Relaxed crystal structures

VP2 (C2/m), relaxed in r2SCAN+rVV10:
{"group": "C2/m", "cell": {"a": 8.398, "b": 3.102, "c": 7.141, "beta": 119.2}, "sites": [["V", "4i", 0.1563, 0, 0.1981], ["P", "4i", 0.1427, 0, 0.5301], ["P", "4i", 0.3993, 0, 0.0975]]}

CsP2 (Cmcm), relaxed in r2SCAN+rVV10:
{"group": "Cmcm", "cell": {"a": 6.031, "b": 11.779, "c": 5.893}, "sites": [["Cs", "4c", 0, 0.3751, 0.25], ["P", "8f", 0, 0.0838, 0.0681]]}

KP2 (Cmcm), relaxed in r2SCAN+rVV10:
{"group": "Cmcm", "cell": {"a": 5.317, "b": 11.449, "c": 5.806}, "sites": [["K", "4c", 0, 0.3643, 0.25], ["P", "8f", 0, 0.0869, 0.0658]]}

MoP2 (C2/m), relaxed in r2SCAN+rVV10:
{"group": "C2/m", "cell": {"a": 8.467, "b": 3.16, "c": 7.477, "beta": 119.25}, "sites": [["Mo", "4i", 0.1582, 0, 0.2065], ["P", "4i", 0.1389, 0, 0.5252], ["P", "4i", 0.3979, 0, 0.0962]]}

TcP2 (Pnnm), relaxed in r2SCAN+rVV10:
{"group": "Pnnm", "cell": {"a": 5.294, "b": 6.038, "c": 2.81}, "sites": [["Tc", "2a", 0, 0, 0], ["P", "4g", 0.163, 0.3799, 0]]}

NbP2 (C2/m), relaxed in r2SCAN+rVV10:
{"group": "C2/m", "cell": {"a": 8.862, "b": 3.284, "c": 7.541, "beta": 119.06}, "sites": [["Nb", "4i", 0.1598, 0, 0.2007], ["P", "4i", 0.1332, 0, 0.5264], ["P", "4i", 0.4033, 0, 0.0995]]}

KP2 (P21/m), no spin, relaxed in r2SCAN+rVV10:
{"group": "P2_1/m", "cell": {"a": 5.495, "b": 5.622, "c": 6.154, "beta": 109.07}, "sites": [["K", "2e", 0.3079, 0.25, 0.6962], ["P", "4f", 0.1473, 0.0591, 0.15]]}

CsP2 (P21/m), no spin, relaxed in r2SCAN+rVV10:
{"group": "P2_1/m", "cell": {"a": 6.134, "b": 5.649, "c": 6.651, "beta": 108.44}, "sites": [["Cs", "2e", 0.3195, 0.25, 0.6947], ["P", "4f", 0.127, 0.06, 0.1399]]}

CsP2 (P21/m), relaxed in r2SCAN+rVV10:
{"group": "P2_1/m", "cell": {"a": 6.133, "b": 5.649, "c": 6.652, "beta": 108.43}, "sites": [["Cs", "2e", 0.3194, 0.25, 0.6946], ["P", "4f", 0.1271, 0.06, 0.1398]]}

CsP2 (P21/m), relaxed in PBEsol:
{"group": "P2_1/m", "cell": {"a": 6.125, "b": 5.558, "c": 6.608, "beta": 108.5}, "sites": [["Cs", "2e", 0.3148, 0.25, 0.6953], ["P", "4f", 0.1321, 0.0561, 0.1398]]}

CsP2 (P21/m), relaxed in r2SCAN:
{"group": "P2_1/m", "cell": {"a": 6.206, "b": 5.699, "c": 6.742, "beta": 108.81}, "sites": [["Cs", "2e", 0.3178, 0.25, 0.6961], ["P", "4f", 0.1268, 0.0616, 0.1376]]}
